Relaxed structures: amorphous Zr81Y19 oxide

A learned potential made each cell by melting and quenching, and DFT then relaxed it at 0 K.

A cell of the glass, with its volume free (O63Y6Zr27), relaxed in r2SCAN+rVV10:
96
Lattice="10.6954 0 0 0 10.6954 0 0 0 10.6954" pbc="T T T"
Zr 8.947 4.168 0.02
O 4.745 9.373 0.033
Zr 3.591 4.051 0.456
O 2.644 5.913 0.505
Zr 3.724 0.416 0.555
O 4.661 2.204 0.575
O 7.598 0.69 0.925
Zr 6.615 9.418 0.991
O 5.398 4.558 1.127
O 8.771 8.967 1.14
O 10.533 0.341 1.226
Zr 0.642 2.272 1.402
Zr 0.823 9.25 1.425
O 7.914 3.339 1.523
O 10.278 4.15 1.73
Zr 1.023 5.589 1.683
O 10.321 7.13 1.761
O 2.125 3.724 1.887
O 6.669 7.562 1.918
O 5.325 0.161 2.037
Zr 6.158 2.336 1.951
O 2.479 8.222 2.036
O 2.337 0.749 2.258
Zr 6.169 5.724 2.633
Zr 9.047 0.27 2.785
Zr 8.65 7.751 2.931
O 10.058 2.053 3.027
O 10.357 9.247 3.139
O 8.372 5.69 3.232
O 7.468 9.578 3.168
O 4.33 5.855 3.346
O 6.453 3.857 3.392
O 7.5 1.586 3.5
Zr 8.646 3.544 3.535
O 1.594 5.806 3.669
Zr 3.12 7.351 3.734
O 4.656 2.074 3.811
Zr 2.81 1.222 4.227
Y 5.962 0.135 4.29
O 4.491 8.859 4.421
O 9.533 0.192 4.825
O 6.445 6.354 4.787
O 10.117 3.96 4.928
O 9.043 7.869 4.941
O 1.639 2.573 4.971
O 1.772 8.122 5.064
Zr 10.65 9.141 5.174
Y 5.375 3.808 5.272
O 1.574 10.608 5.313
Zr 1.285 4.611 5.358
O 7.709 3.817 5.571
O 4.034 0.394 5.805
Y 8.604 5.862 5.827
Zr 5.787 7.913 5.857
O 3.339 4.4 6.071
O 6.729 9.827 6.102
Y 10.583 1.536 6.181
O 3.927 7.075 6.183
O 0.167 6.085 6.266
Zr 3.054 9.239 6.278
O 5.931 2.143 6.726
O 10.266 9.765 7.041
O 7.257 7.295 7.188
O 5.893 4.882 7.512
O 4.748 9.115 7.451
Zr 5.336 0.378 7.627
Zr 7.542 3.214 7.553
O 1.032 3.819 7.554
O 8.925 1.774 7.664
Zr 3.857 5.547 7.692
Y 8.202 9.256 7.77
O 1.086 0.995 8.025
O 8.681 4.949 8.034
O 2.163 8.868 8.021
Zr 0.269 5.721 8.253
O 9.74 7.466 8.449
O 2.158 6.319 8.505
Zr 2.37 2.426 8.593
O 6.943 0.216 8.815
Zr 0.67 9.873 8.835
O 3.873 1.01 8.859
Zr 6.785 6.332 8.925
O 3.609 4.009 9.095
O 4.847 6.687 9.204
O 9.443 10.071 9.499
O 7.533 3.015 9.629
O 7.363 8.221 9.722
Zr 8.534 1.149 9.83
Y 3.09 7.88 10.01
O 10.524 5.554 10.291
O 10.089 2.448 10.39
Zr 9.324 7.537 10.432
O 0.639 8.251 10.362
O 2.142 2.284 10.522
O 2.088 10.113 10.534
O 7.899 5.919 10.624
